Relaxed structures from a DFT study of P on Al's site in GaAl7N8 (Cm)

They can include metastable forms and reference structures, such as a clean host or a free molecule. Learned potentials proposed many of the starting structures, and made any amorphous part.

A periodic cell (Al27Ga4N32P, charge +2), relaxed in r2SCAN:
64
Lattice="-5.0094 -6.2314 -5.3961 5.0094 -6.2314 5.3961 -5.0098 -6.2314 5.3975" pbc="T T T"
Al -4.995 -7.821 -2.71
Al -7.519 -9.353 -1.801
Al -2.508 -9.365 -1.765
N -4.385 -9.349 -1.835
N -4.223 -6.23 -1.801
P -2.52 -6.231 -1.796
N -2.007 -6.23 -0.186
N -1.973 -12.461 0
N -6.978 -9.368 0.022
Ga -5.023 -9.353 0.007
N -1.901 -9.353 0.007
Al -4.996 -6.23 0.04
N -1.901 -3.107 0.007
Al -7.531 -10.938 0.882
N -4.41 -10.938 0.943
Al -2.503 -10.909 0.919
N 0.616 -10.877 0.925
N -4.389 -7.757 0.916
Al -2.515 -7.825 0.896
N 0.6 -7.813 0.914
Al -2.515 -4.635 0.896
N 0.6 -4.647 0.914
N 0.616 -1.583 0.925
Al -4.972 -14 2.72
N -1.87 -14.014 2.721
Al -4.973 -10.924 2.72
N -1.871 -10.909 2.721
Al 0.014 -10.87 2.686
Al -5.007 -7.79 2.701
N -1.902 -7.78 2.676
Al 0.002 -7.779 2.7
N -1.902 -4.68 2.676
Al 0.002 -4.681 2.7
N -6.969 -13.85 2.805
N -6.97 -11.073 2.805
N -4.429 -15.567 3.594
N -4.363 -12.462 3.562
Al -2.479 -12.462 3.603
N -4.429 -9.357 3.594
Al -2.51 -9.338 3.595
N 0.624 -9.342 3.562
Al 2.501 -9.326 3.631
N -4.393 -6.23 3.555
Al -2.497 -6.23 3.586
N 0.595 -6.23 3.598
Al 2.497 -6.23 3.587
Al -5.003 -15.581 5.399
Ga -4.976 -12.462 5.381
N -1.877 -12.461 5.392
Al -5.003 -9.342 5.399
N -1.968 -9.323 5.418
Ga -0.013 -9.338 5.403
N -1.898 -6.23 5.393
Al 0.013 -6.23 5.396
Ga 4.986 -6.23 5.386
Al -2.504 -14.02 6.299
Al -2.504 -10.903 6.299
N 0.62 -10.935 6.312
Al -2.522 -7.753 6.277
N 0.599 -7.754 6.339
Al 2.507 -7.782 6.315
N -1.9 -14.042 8.092
N -1.9 -10.881 8.092
Al 0.003 -10.903 8.097

A periodic cell (Al27Ga4N32P), relaxed in r2SCAN:
64
Lattice="-5.0094 -6.2314 -5.3961 5.0094 -6.2314 5.3961 -5.0098 -6.2314 5.3975" pbc="T T T"
Al -5.126 -7.793 -2.692
Al -7.547 -9.398 -1.801
N -4.383 -9.315 -1.847
Al -2.485 -9.304 -1.789
P -2.436 -6.23 -1.841
Al -2.485 -3.156 -1.789
N -1.862 -6.23 -0.163
N -6.921 -12.461 0.001
N -1.962 -12.462 0.001
Ga -0.009 -12.462 0.02
N -6.977 -9.368 0.023
Al -0.002 -9.365 0.014
Ga -5.021 -9.325 -0.007
N -1.906 -9.328 -0.014
N -1.906 -3.132 -0.014
Al -0.002 -3.095 0.014
Al -7.507 -10.936 0.929
N -4.414 -10.928 0.888
Al -2.531 -10.879 0.874
Al -2.497 -7.782 0.872
N 0.585 -7.844 0.931
N -4.391 -7.735 0.915
Al -2.497 -4.678 0.872
N 0.585 -4.617 0.931
N 0.62 -10.883 0.96
N 0.62 -1.577 0.96
N -2.014 -14.147 2.64
N -2.015 -10.776 2.64
Al -4.844 -14 2.716
Al -4.844 -10.922 2.716
Al -0.117 -10.899 2.704
Al -5.016 -7.784 2.701
N -1.904 -7.754 2.678
Al -0.004 -7.796 2.704
N -1.904 -4.705 2.678
Al -0.004 -4.664 2.704
N -6.779 -13.901 2.764
N -6.779 -11.022 2.764
N 0.626 -9.376 3.549
N -4.427 -15.608 3.616
N -4.231 -12.461 3.562
Al -2.231 -12.462 3.609
N -0.251 -12.461 3.62
N -4.427 -9.315 3.616
Al -2.538 -9.293 3.595
N -4.404 -6.23 3.569
Al -2.507 -6.23 3.594
N 0.595 -6.23 3.587
Al 2.499 -6.23 3.589
Ga -4.876 -12.462 5.363
Al -0.124 -12.461 5.429
Ga -0.012 -9.366 5.389
N -1.968 -9.323 5.419
Al -0.003 -6.23 5.385
N -2.021 -12.462 5.558
Al -2.542 -14.042 6.34
N 0.618 -10.956 6.311
Al -2.542 -10.881 6.34
Al -2.497 -7.755 6.325
N 0.595 -7.763 6.285
Al 2.478 -7.813 6.27
N -1.907 -14.057 8.121
N -1.907 -10.867 8.121
Al -0.007 -10.907 8.097

A periodic cell (Al27Ga4N32P, charge +1, atomic moments summing to 0.7 μB), relaxed in r2SCAN:
64
Lattice="-5.0094 -6.2314 -5.3961 5.0094 -6.2314 5.3961 -5.0098 -6.2314 5.3975" pbc="T T T"
Al -5.075 -7.806 -2.696
N -4.391 -9.337 -1.841
Al -2.505 -9.34 -1.777
N -4.773 -6.23 -1.777
P -2.411 -6.23 -1.833
Al -2.505 -3.12 -1.777
N -1.939 -6.23 -0.176
N -1.967 -12.462 0.003
Ga -0.016 -12.462 0.012
N -6.979 -9.366 0.021
Al -0.002 -9.356 0.009
Ga -5.024 -9.338 0
N -1.909 -9.342 -0.002
N -1.909 -3.118 -0.002
Al -0.002 -3.104 0.008
Al -7.527 -10.934 0.902
N -4.414 -10.932 0.913
Al -2.522 -10.897 0.897
N 0.611 -10.876 0.944
Al -2.522 -7.807 0.883
N 0.586 -7.824 0.921
N -4.403 -7.748 0.923
Al -2.522 -4.653 0.883
N 0.586 -4.636 0.921
N 0.61 -1.584 0.944
N -1.955 -14.068 2.688
Al -4.904 -14.006 2.714
Al -4.904 -10.917 2.714
N -1.954 -10.855 2.688
Al -0.066 -10.886 2.7
Al -5.017 -7.785 2.706
N -1.909 -7.769 2.673
Al -0.006 -7.787 2.702
N -1.909 -4.691 2.674
Al -0.006 -4.673 2.702
N -6.856 -13.896 2.774
N -6.856 -11.027 2.774
N -4.43 -15.588 3.607
Al -2.529 -15.607 3.596
N -4.312 -12.461 3.561
Al -2.399 -12.462 3.607
N 0.618 -9.355 3.555
N -4.429 -9.335 3.607
Al -2.528 -9.316 3.596
N -4.404 -6.23 3.569
Al -2.509 -6.23 3.589
N 0.588 -6.23 3.592
Al 2.492 -6.23 3.592
Ga -4.928 -12.462 5.372
Al -0.069 -12.462 5.437
Ga -0.014 -9.354 5.396
N -1.969 -9.325 5.417
N -1.91 -6.23 5.395
Al 0 -6.23 5.391
N -1.963 -12.462 5.46
Al -2.531 -14.032 6.317
Al -2.531 -10.892 6.317
N 0.606 -10.943 6.32
Al -2.518 -7.758 6.298
N 0.595 -7.76 6.309
Al 2.487 -7.795 6.293
N -1.91 -14.044 8.104
N -1.91 -10.878 8.104
Al -0.008 -10.906 8.103

A periodic cell (Al27Ga4N32P, charge +2), relaxed in r2SCAN:
64
Lattice="-5.0094 -6.2314 -5.3961 5.0094 -6.2314 5.3961 -5.0098 -6.2314 5.3975" pbc="T T T"
Al -5.02 -7.797 -2.685
Al -7.539 -9.377 -1.821
Al -2.484 -9.356 -1.789
N -4.395 -9.347 -1.822
Al -2.532 -6.268 -1.813
N -4.415 -6.233 -1.807
N -1.936 -12.457 0.017
Al -4.968 -12.442 0.017
Ga -4.974 -9.36 0.013
N -1.874 -9.354 0.021
Al -5.008 -6.232 0.001
N -1.96 -6.218 -0.029
N -1.905 -3.128 -0.024
N -6.974 -12.294 0.103
N -7.015 -9.508 0.099
P -7.527 -10.904 0.907
N -4.371 -10.935 0.923
Al -2.489 -10.9 0.913
N 0.798 -10.879 0.924
N -4.401 -7.763 0.919
Al -2.494 -7.782 0.907
N 0.614 -7.822 0.929
Al -2.509 -4.669 0.896
N 0.62 -4.641 0.924
N 0.609 -1.591 0.929
N -6.965 -10.905 2.508
N -6.904 -14.023 2.707
Al -5.003 -14.022 2.703
N -1.91 -14.048 2.727
Al -4.973 -10.903 2.678
N -1.871 -10.9 2.694
Al 0.015 -10.904 2.735
Al -5.005 -7.785 2.702
N -1.906 -7.769 2.725
Al -0.005 -7.782 2.71
N -1.893 -4.668 2.697
Al 0.01 -4.672 2.698
N -4.401 -12.452 3.546
N 0.628 -9.345 3.548
N -4.413 -15.584 3.606
Al -2.494 -12.464 3.591
N -4.435 -9.356 3.587
Al -2.517 -9.343 3.588
Al 2.505 -9.309 3.588
N -4.384 -6.224 3.563
Al -2.507 -6.201 3.572
N 0.577 -6.229 3.617
Al 2.495 -6.221 3.602
Al -4.993 -15.551 5.388
Ga -5.011 -12.453 5.395
N -1.908 -12.49 5.392
Al -5.005 -9.358 5.396
N -1.964 -9.318 5.389
Ga -0.006 -9.346 5.394
Ga -5.01 -6.263 5.382
Al -2.518 -14.003 6.336
Al -2.498 -10.907 6.299
N 0.607 -10.938 6.318
Al -2.523 -7.801 6.34
Al 2.509 -7.803 6.306
N 0.603 -7.747 6.314
N -1.895 -14.009 8.102
N -1.907 -10.908 8.101
Al -0.012 -10.904 8.093

A periodic cell (Al27Ga4N32P), relaxed in r2SCAN:
64
Lattice="-5.0094 -6.2314 -5.3961 5.0094 -6.2314 5.3961 -5.0098 -6.2314 5.3975" pbc="T T T"
Al -5.017 -7.773 -2.701
N -4.413 -9.341 -1.868
Al -7.522 -9.381 -1.777
Al -2.526 -9.32 -1.834
N -4.415 -6.209 -1.811
Al -2.509 -6.223 -1.832
Al -2.476 -3.121 -1.826
N -2.025 -9.204 -0.069
Al -4.832 -12.442 0.012
Ga -4.876 -9.37 0.015
Al -0.13 -9.321 -0.014
N -1.964 -6.188 -0.025
Ga -0.009 -6.234 0.003
N -1.904 -3.145 -0.016
Al 0.003 -3.107 0.004
N -6.778 -12.35 0.061
N -6.879 -9.495 0.078
P -7.453 -10.95 0.917
N -4.242 -10.927 0.919
Al -2.241 -10.888 0.91
N -0.269 -10.864 0.916
N 0.613 -7.847 0.909
N -4.419 -7.73 0.938
Al -2.537 -7.736 0.904
Al -2.52 -4.665 0.903
N 0.618 -4.64 0.912
N 0.619 -1.562 0.914
N -6.792 -10.908 2.565
N -6.912 -13.995 2.684
Al -5.016 -14.033 2.709
N -1.91 -14.048 2.731
Al -4.856 -10.903 2.673
Al -0.118 -10.903 2.72
Al -5.013 -7.769 2.714
N -1.905 -7.773 2.72
Al -0.001 -7.81 2.691
N -1.905 -4.669 2.697
Al -0.005 -4.672 2.686
N -2.017 -10.9 2.861
N 0.636 -9.372 3.543
N -4.414 -15.585 3.625
N -4.408 -12.489 3.571
Al -2.526 -12.489 3.635
N -4.436 -9.319 3.609
Al -2.545 -9.32 3.631
N -4.368 -6.222 3.589
Al -2.473 -6.205 3.613
N 0.58 -6.237 3.56
Al 2.475 -6.249 3.564
N 2.945 -6.34 5.341
N -1.914 -12.509 5.425
Al -0.009 -12.459 5.396
N -1.961 -9.306 5.42
Ga -0.009 -9.349 5.388
Ga 4.917 -6.236 5.391
Al -2.504 -14.067 6.319
Al -2.498 -10.909 6.3
N 0.595 -10.935 6.326
N 0.606 -7.788 6.335
Al 2.488 -7.835 6.307
Al -2.496 -7.745 6.313
N -1.899 -14.033 8.086
N -1.903 -10.905 8.102
Al -0.003 -10.905 8.118

A periodic cell (Al27Ga4N32P, charge -2), relaxed in r2SCAN:
64
Lattice="-5.0094 -6.2314 -5.3961 5.0094 -6.2314 5.3961 -5.0098 -6.2314 5.3975" pbc="T T T"
Al -4.994 -7.774 -2.714
N -4.398 -9.339 -1.851
Al -2.502 -3.132 -1.886
Al -2.507 -9.34 -1.825
N -4.414 -6.204 -1.816
Al -2.486 -6.234 -1.749
N -7.006 -9.264 -0.111
N -1.934 -12.429 0.01
Ga -5.056 -9.386 -0.009
N -1.954 -9.352 -0.026
Al -0.062 -9.262 -0.034
Al -5.008 -6.233 0.007
Ga -0.068 -6.196 -0.036
Al -0.041 -3.105 -0.037
N -1.934 -3.038 0.042
N -2.012 -6.303 0.082
N -4.422 -10.944 0.94
Al -2.521 -10.897 0.912
N 0.499 -10.776 0.879
N -4.437 -7.786 0.909
Al -2.552 -7.838 0.913
N 0.569 -7.773 0.912
Al -2.498 -4.653 0.854
N 0.588 -4.626 0.904
N 0.616 -1.573 0.909
P -7.738 -10.404 1.159
N -1.903 -7.839 2.64
N -6.913 -14.011 2.701
Al -5.008 -13.989 2.69
N -1.869 -14.012 2.699
N -1.909 -10.906 2.712
Al -0.019 -10.856 2.715
Al -4.997 -7.78 2.707
Al -0.02 -7.768 2.705
N -1.904 -4.673 2.667
Al -0.01 -4.667 2.684
Al -4.942 -10.915 2.781
N -6.615 -10.939 3.368
Al -2.535 -15.581 3.522
N -4.372 -6.208 3.529
N -4.44 -15.563 3.574
N -4.307 -12.508 3.58
Al -2.452 -12.486 3.632
N -4.345 -9.296 3.602
Al -2.477 -9.326 3.627
N 0.581 -9.314 3.593
Al -2.469 -6.266 3.557
N 0.627 -6.204 3.573
Al 2.514 -6.21 3.609
N -1.789 -6.552 5.18
N -1.898 -12.485 5.434
N -1.958 -9.415 5.43
Ga -0.016 -9.317 5.42
Al -0.036 -6.252 5.383
Ga -4.963 -6.206 5.374
Al -2.524 -10.939 6.307
N 0.613 -10.932 6.31
Al -2.489 -7.788 6.266
Al 2.517 -7.752 6.312
N 0.641 -7.744 6.34
Al -2.553 -14.061 6.367
N -1.862 -13.959 8.134
N -1.901 -10.895 8.096
Al -0.002 -10.897 8.081

A periodic cell (Al27Ga4N32P, charge -4), relaxed in r2SCAN:
64
Lattice="-5.0094 -6.2314 -5.3961 5.0094 -6.2314 5.3961 -5.0098 -6.2314 5.3975" pbc="T T T"
Al -5.032 -7.795 -2.688
N -4.352 -9.362 -1.915
Al -2.493 -9.309 -1.858
Al -2.574 -6.174 -1.898
Al -2.537 -3.16 -1.892
N -4.517 -6.307 -1.693
N -6.761 -9.005 -0.266
N -1.973 -9.227 -0.1
Ga -4.978 -9.367 -0.019
Al -0.06 -9.309 -0.029
N -1.986 -6.218 -0.028
Ga -0.032 -6.232 -0.033
N -1.915 -3.105 -0.022
N -4.248 -10.932 0.891
Al -2.204 -10.888 0.892
N -0.191 -10.868 0.86
Al -2.534 -7.765 0.857
N 0.602 -7.821 0.912
Al -2.514 -4.656 0.856
N 0.585 -4.635 0.892
N 0.608 -1.576 0.916
N -4.386 -7.75 0.962
P -7.852 -10.922 1.631
N -1.896 -13.991 2.604
N -1.899 -7.805 2.604
N -1.902 -4.66 2.648
N -6.88 -13.988 2.685
Al -4.99 -13.986 2.706
Al -4.78 -10.901 2.696
Al 0.091 -10.898 2.718
Al -4.99 -7.801 2.709
Al -0.023 -7.771 2.707
Al -0.006 -4.662 2.669
N -1.928 -10.888 2.824
N -6.562 -10.906 3.014
N -4.36 -6.223 3.546
N 0.644 -6.197 3.506
Al 2.508 -6.243 3.533
N -4.402 -15.567 3.587
Al -2.48 -15.544 3.55
N -4.293 -12.501 3.59
Al -2.415 -12.482 3.643
N -4.331 -9.292 3.624
Al -2.45 -9.304 3.638
Al -2.443 -6.245 3.563
N 0.544 -9.264 3.663
N -1.661 -6.558 5.127
N 2.994 -6.309 5.297
Al -5.017 -9.33 5.374
Ga 4.98 -6.251 5.366
Al 0.08 -6.227 5.361
Al -0.055 -12.492 5.46
N -1.938 -12.424 5.478
N -2 -9.346 5.471
Ga -0.071 -9.29 5.454
Al -2.497 -14.093 6.282
Al -2.53 -10.892 6.318
N 0.603 -10.926 6.323
Al 2.498 -7.795 6.252
Al -2.489 -7.655 6.285
N 0.647 -7.752 6.36
N -1.874 -14.029 8.078
N -1.87 -10.895 8.096
Al 0.023 -10.895 8.103

A periodic cell (Al27Ga4N32P, charge -3, atomic moments summing to 0.6 μB), relaxed in r2SCAN:
64
Lattice="-5.0094 -6.2314 -5.3961 5.0094 -6.2314 5.3961 -5.0098 -6.2314 5.3975" pbc="T T T"
Al -5.017 -7.78 -2.705
N -4.365 -9.347 -1.908
Al -2.498 -9.317 -1.858
Al -2.533 -6.222 -1.856
Al -7.492 -9.326 -1.833
N -4.471 -6.259 -1.738
N -6.816 -9.128 -0.193
N -1.978 -9.228 -0.096
Ga -4.981 -9.37 -0.019
Al -0.067 -9.305 -0.041
N -1.968 -6.219 -0.014
N -1.901 -3.102 -0.009
N -4.259 -10.929 0.901
Al -2.22 -10.887 0.879
N -0.174 -10.868 0.85
Al -2.53 -7.766 0.87
N 0.608 -7.825 0.904
N -4.391 -7.746 0.939
Al -2.506 -4.657 0.867
N 0.601 -4.635 0.892
N 0.614 -1.57 0.908
P -7.813 -10.916 1.658
N -1.888 -13.996 2.634
N -1.892 -7.801 2.631
N -6.878 -14 2.682
Al -4.989 -13.998 2.696
Al -4.797 -10.9 2.7
Al 0.016 -10.893 2.696
Al -4.988 -7.788 2.696
Al -0.008 -7.784 2.69
N -1.896 -4.658 2.651
Al -0.002 -4.661 2.669
N -1.942 -10.887 2.812
N -6.609 -10.905 3.01
Al 2.506 -9.343 3.546
N -4.36 -6.222 3.541
N 0.628 -6.21 3.517
Al 2.5 -6.237 3.535
N -4.402 -15.568 3.581
N -4.315 -12.498 3.582
Al -2.44 -12.48 3.633
N -4.353 -9.295 3.615
Al -2.472 -9.306 3.63
N 0.58 -9.304 3.623
Al -2.446 -6.232 3.571
N -1.714 -6.45 5.192
N 2.987 -6.311 5.301
Ga -5.025 -12.464 5.375
Al -0.029 -12.474 5.436
Al -5.003 -9.328 5.382
N -1.98 -9.336 5.448
Ga -0.046 -9.309 5.434
Ga 4.965 -6.256 5.354
Al 0.072 -6.217 5.368
N -1.917 -12.442 5.451
Al -2.495 -14.092 6.282
Al -2.514 -10.895 6.302
N 0.61 -10.925 6.319
N 0.638 -7.756 6.339
Al 2.499 -7.793 6.268
Al -2.489 -7.666 6.285
N -1.871 -14.018 8.076
N -1.876 -10.897 8.088
Al 0.02 -10.896 8.1

A periodic cell (Al27Ga4N32P, charge -1, atomic moments summing to 0.5 μB), relaxed in r2SCAN:
64
Lattice="-5.0094 -6.2314 -5.3961 5.0094 -6.2314 5.3961 -5.0098 -6.2314 5.3975" pbc="T T T"
Al -5.027 -7.781 -2.7
N -4.4 -9.342 -1.872
Al -2.524 -9.332 -1.816
Al -2.528 -6.252 -1.838
N -4.44 -6.223 -1.789
Al -2.467 -3.121 -1.838
N -6.885 -9.261 -0.055
N -1.998 -9.207 -0.061
N -6.749 -12.458 0.023
Al -4.835 -12.432 0.006
Ga -4.984 -9.354 0.009
Al -0.092 -9.309 -0.021
N -1.97 -6.199 -0.019
Ga -0.017 -6.231 -0.005
N -1.908 -3.14 -0.023
Al -0.006 -3.117 -0.001
N -4.253 -10.909 0.908
Al -2.243 -10.87 0.9
N -0.218 -10.854 0.908
N 0.607 -7.825 0.91
N -4.408 -7.724 0.947
Al -2.538 -7.743 0.904
Al -2.521 -4.666 0.898
N 0.608 -4.639 0.913
N 0.595 -1.587 0.909
P -7.555 -11.331 1.141
N -6.894 -14.03 2.704
Al -5.006 -14.031 2.702
N -1.91 -14.013 2.68
N -6.761 -10.933 2.685
Al -4.851 -10.9 2.67
Al -0.111 -10.914 2.721
Al -5.01 -7.769 2.709
N -1.899 -7.774 2.718
Al 0.002 -7.807 2.685
N -1.907 -4.658 2.689
Al -0.009 -4.663 2.689
N -2.009 -10.887 2.841
N 0.638 -9.375 3.538
N -4.415 -15.578 3.606
Al -2.503 -15.57 3.618
N -4.391 -12.487 3.567
Al -2.511 -12.48 3.631
N -4.429 -9.316 3.611
Al -2.54 -9.312 3.635
N -4.361 -6.219 3.591
Al -2.46 -6.198 3.614
N 0.585 -6.235 3.553
Al 2.477 -6.247 3.554
N 2.953 -6.316 5.332
Al -0.017 -12.459 5.411
N -1.915 -12.448 5.426
N -1.964 -9.306 5.425
Ga -0.012 -9.342 5.389
Ga 4.923 -6.245 5.395
Al -2.497 -14.044 6.282
Al -2.506 -10.891 6.305
N 0.597 -10.928 6.328
N 0.616 -7.781 6.324
Al 2.493 -7.82 6.288
Al -2.517 -7.744 6.341
N -1.897 -14.024 8.079
N -1.9 -10.907 8.104
Al 0.003 -10.899 8.118

A periodic cell (Al27Ga4N32P, charge +1, atomic moments summing to 0.7 μB), relaxed in r2SCAN:
64
Lattice="-5.0094 -6.2314 -5.3961 5.0094 -6.2314 5.3961 -5.0098 -6.2314 5.3975" pbc="T T T"
Al -5.011 -7.797 -2.688
Al -7.538 -9.379 -1.805
Al -2.489 -9.352 -1.806
N -4.397 -9.349 -1.822
Al -2.534 -6.25 -1.831
N -4.422 -6.226 -1.809
N -1.908 -12.456 0.02
Ga -4.995 -9.371 0.011
N -1.893 -9.36 -0.002
Al -5.008 -6.233 0.003
N -1.968 -6.219 -0.039
Ga -0.015 -6.213 -0.008
N -1.892 -3.119 0
N -7.032 -9.399 0.11
N -4.398 -10.958 0.907
Al -2.504 -10.908 0.903
N -4.412 -7.771 0.91
Al -2.51 -7.794 0.876
N 0.603 -7.799 0.921
Al -2.506 -4.67 0.901
N 0.61 -4.643 0.925
N 0.617 -1.591 0.931
P -7.558 -10.808 0.962
N 0.73 -10.809 0.961
N -6.977 -10.837 2.604
N -6.909 -14.02 2.69
Al -5.004 -14.017 2.694
N -1.899 -14.046 2.741
Al -4.991 -10.899 2.672
N -1.889 -10.911 2.688
Al -5.001 -7.784 2.702
N -1.907 -7.815 2.652
Al -0.011 -7.777 2.704
N -1.895 -4.68 2.704
Al 0.008 -4.679 2.705
Al -0.005 -10.884 2.751
N -4.407 -12.448 3.548
N -4.416 -15.578 3.605
Al -2.499 -12.466 3.598
N -4.428 -9.355 3.585
Al -2.512 -9.351 3.581
N 0.617 -9.328 3.569
Al 2.495 -9.278 3.623
Al -2.479 -6.265 3.56
N -4.375 -6.227 3.561
N 0.625 -6.231 3.586
Al 2.518 -6.212 3.607
N -1.823 -6.439 5.284
Al -5.012 -15.528 5.387
N -1.907 -12.482 5.397
Al -4.997 -9.353 5.397
N -1.96 -9.397 5.382
Ga -0.011 -9.348 5.41
Al 0.029 -6.275 5.379
Ga -4.968 -6.246 5.393
Al -2.531 -13.972 6.348
Al -2.507 -10.926 6.303
N 0.613 -10.943 6.321
Al -2.496 -7.84 6.286
N 0.65 -7.775 6.329
Al 2.533 -7.799 6.322
N -1.889 -13.996 8.111
N -1.893 -10.903 8.096
Al 0.003 -10.907 8.097

A periodic cell (Al27Ga4N32P, charge +2), relaxed in r2SCAN:
64
Lattice="-5.0094 -6.2314 -5.3961 5.0094 -6.2314 5.3961 -5.0098 -6.2314 5.3975" pbc="T T T"
Al -5.028 -7.808 -2.733
N -4.469 -6.061 -1.9
Al -7.521 -9.359 -1.801
N -4.388 -9.317 -1.829
Al -2.488 -9.342 -1.8
Al -2.467 -6.21 -1.82
Al -2.45 -3.138 -1.814
N -6.925 -12.453 0.013
Al -5.006 -12.464 0.005
N -1.953 -12.464 0.005
N -6.988 -9.359 0.01
Ga -5.021 -9.347 0.005
N -1.898 -9.344 0.011
Al -0.012 -9.311 0.01
N -1.97 -6.23 -0.019
N -1.915 -3.118 -0.014
Ga -0.025 -0.044 -0.003
Al -7.476 -10.911 0.929
N -4.367 -10.936 0.929
Al -2.489 -10.9 0.863
Al -2.513 -7.783 0.897
N 0.617 -7.813 0.919
N -4.407 -7.738 0.899
Al -2.494 -4.671 0.91
N 0.604 -4.645 0.921
N 0.616 -1.595 0.915
N 0.555 -10.876 1.107
N -6.914 -14.005 2.707
Al -5 -14.025 2.702
N -1.898 -14.027 2.696
N -6.88 -10.908 2.699
Al -4.99 -10.906 2.696
N -1.697 -10.898 2.699
P -0.002 -10.905 2.695
Al -5.005 -7.783 2.699
N -1.899 -7.792 2.695
Al -0.018 -7.776 2.668
N -1.893 -4.67 2.701
Al 0.005 -4.67 2.707
N -4.35 -12.454 3.541
N 0.563 -9.514 3.462
N -4.42 -15.589 3.624
Al -2.47 -12.498 3.612
N -4.388 -9.355 3.58
Al -2.501 -9.309 3.609
N 0.589 -6.261 3.601
N -4.387 -6.22 3.583
Al -2.485 -6.221 3.599
Al 2.495 -6.234 3.591
Ga -5.012 -12.454 5.383
N -1.898 -12.456 5.397
Al -0.014 -12.431 5.427
Al -5.003 -9.359 5.388
N -1.957 -9.351 5.393
Ga -0.029 -9.372 5.428
Al -2.5 -14.016 6.303
Al -2.517 -10.908 6.312
N 0.618 -10.931 6.325
Al -2.499 -7.785 6.304
N 0.606 -7.78 6.296
Al 2.5 -7.801 6.293
N -1.912 -14.029 8.104
N -1.907 -10.908 8.103
Al -0.007 -10.905 8.11

A periodic cell (Al27Ga4N32P), relaxed in r2SCAN:
64
Lattice="-5.0094 -6.2314 -5.3961 5.0094 -6.2314 5.3961 -5.0098 -6.2314 5.3975" pbc="T T T"
Al -5.005 -7.746 -2.705
N -4.391 -9.306 -1.859
N -4.292 -6.111 -1.865
Al -2.496 -9.35 -1.797
Al -2.353 -6.21 -1.817
Al -2.322 -3.137 -1.813
Ga -0.001 -12.454 0.024
N -1.954 -12.442 0.007
N -1.895 -9.37 0.014
Al 0.015 -9.361 0.033
N -6.989 -9.325 -0.008
Ga -5.049 -9.315 -0.035
Ga -0.035 -6.252 0.036
N -1.977 -6.236 0.03
N -1.92 -3.109 0.037
Al -0.026 -3.093 0.036
N -4.518 -10.937 0.77
Al -7.358 -10.91 0.938
Al -2.625 -10.901 0.887
Al -2.507 -7.81 0.914
N 0.612 -7.841 0.938
N -4.404 -7.734 0.902
Al -2.51 -4.668 0.92
N 0.61 -4.641 0.919
N 0.61 -1.568 0.937
N 0.73 -10.879 1.061
Al -5.035 -14.076 2.7
N -6.919 -14.047 2.686
N -1.897 -13.994 2.712
N -6.754 -10.91 2.705
Al -4.739 -10.909 2.696
N -2.745 -10.895 2.696
P 0.083 -10.902 2.703
N -1.896 -7.82 2.712
Al 0.006 -7.84 2.691
Al -5.034 -7.735 2.699
N -1.893 -4.668 2.711
Al 0.007 -4.671 2.704
N 0.748 -9.47 3.495
N -4.421 -15.617 3.62
Al -2.516 -15.573 3.592
N -4.503 -12.591 3.625
Al -2.611 -12.466 3.599
Al -2.638 -9.331 3.599
N 0.585 -6.275 3.573
N -4.388 -6.196 3.58
Al -2.491 -6.236 3.595
Al 2.487 -6.23 3.593
N -4.539 -9.222 3.661
N -1.895 -12.454 5.367
Al 0.012 -12.431 5.376
N -1.953 -9.352 5.367
Ga -0.003 -9.373 5.367
N -1.923 -6.259 5.389
Al -0.032 -6.263 5.36
Al -2.509 -14.002 6.293
Al -2.506 -10.908 6.283
N 0.604 -10.931 6.321
Al -2.51 -7.8 6.295
N 0.603 -7.781 6.298
Al 2.501 -7.776 6.309
N -1.91 -13.987 8.081
N -1.916 -10.909 8.09
Al -0.016 -10.906 8.1

A periodic cell (Al27Ga4N32P, charge -2), relaxed in r2SCAN:
64
Lattice="-5.0094 -6.2314 -5.3961 5.0094 -6.2314 5.3961 -5.0098 -6.2314 5.3975" pbc="T T T"
Al -4.975 -7.777 -2.657
N -4.399 -9.403 -1.878
Al -2.517 -9.331 -1.833
Al -2.454 -6.252 -1.796
Al -2.321 -3.137 -1.801
N -4.223 -6.528 -1.628
N -1.949 -12.426 0.004
N -6.957 -9.313 -0.005
Ga -5.02 -9.305 -0.048
N -1.946 -9.328 -0.035
Al -4.965 -6.249 -0.025
N -1.924 -6.212 0.047
Ga -0.005 -6.22 0.006
Ga 0.02 -12.429 0.053
Al -0.021 -9.313 0.081
N -1.891 -3.097 0.051
Al -0.005 -3.084 0.05
N -4.516 -10.943 0.772
Al -7.37 -10.903 0.945
Al -2.626 -10.869 0.862
N 0.763 -10.835 0.897
Al -2.53 -7.776 0.901
N 0.661 -7.767 0.898
Al -2.505 -4.663 0.915
N 0.634 -4.624 0.914
N 0.623 -1.567 0.945
N -4.411 -7.773 0.982
P -0.109 -10.36 2.436
Al -0.032 -7.881 2.628
N -6.876 -14.055 2.653
Al -5.014 -14.06 2.696
N -1.891 -14.004 2.707
N -6.769 -10.929 2.722
Al -4.74 -10.921 2.695
N -2.718 -10.888 2.678
N -1.946 -7.752 2.711
Al -5.02 -7.74 2.736
N -1.904 -4.653 2.71
Al -0.002 -4.706 2.688
N 0.577 -6.281 3.548
N -4.424 -15.592 3.621
Al -2.522 -15.559 3.604
N -4.453 -12.578 3.609
Al -2.543 -12.453 3.591
Al -2.613 -9.309 3.571
N 0.82 -9.285 3.576
N -4.395 -6.185 3.594
Al -2.506 -6.204 3.601
Al 2.48 -6.232 3.581
N -4.522 -9.241 3.676
N -1.932 -9.342 5.347
Al -0.018 -6.266 5.338
N -1.878 -12.441 5.375
Ga 0.035 -9.374 5.356
N -1.906 -6.248 5.382
Al -2.481 -13.987 6.295
Al -2.484 -10.899 6.272
N 0.612 -10.94 6.332
Al -2.495 -7.788 6.29
N 0.624 -7.767 6.299
Al 2.515 -7.764 6.314
N -1.881 -13.984 8.09
N -1.907 -10.907 8.08
Al -0.011 -10.891 8.112
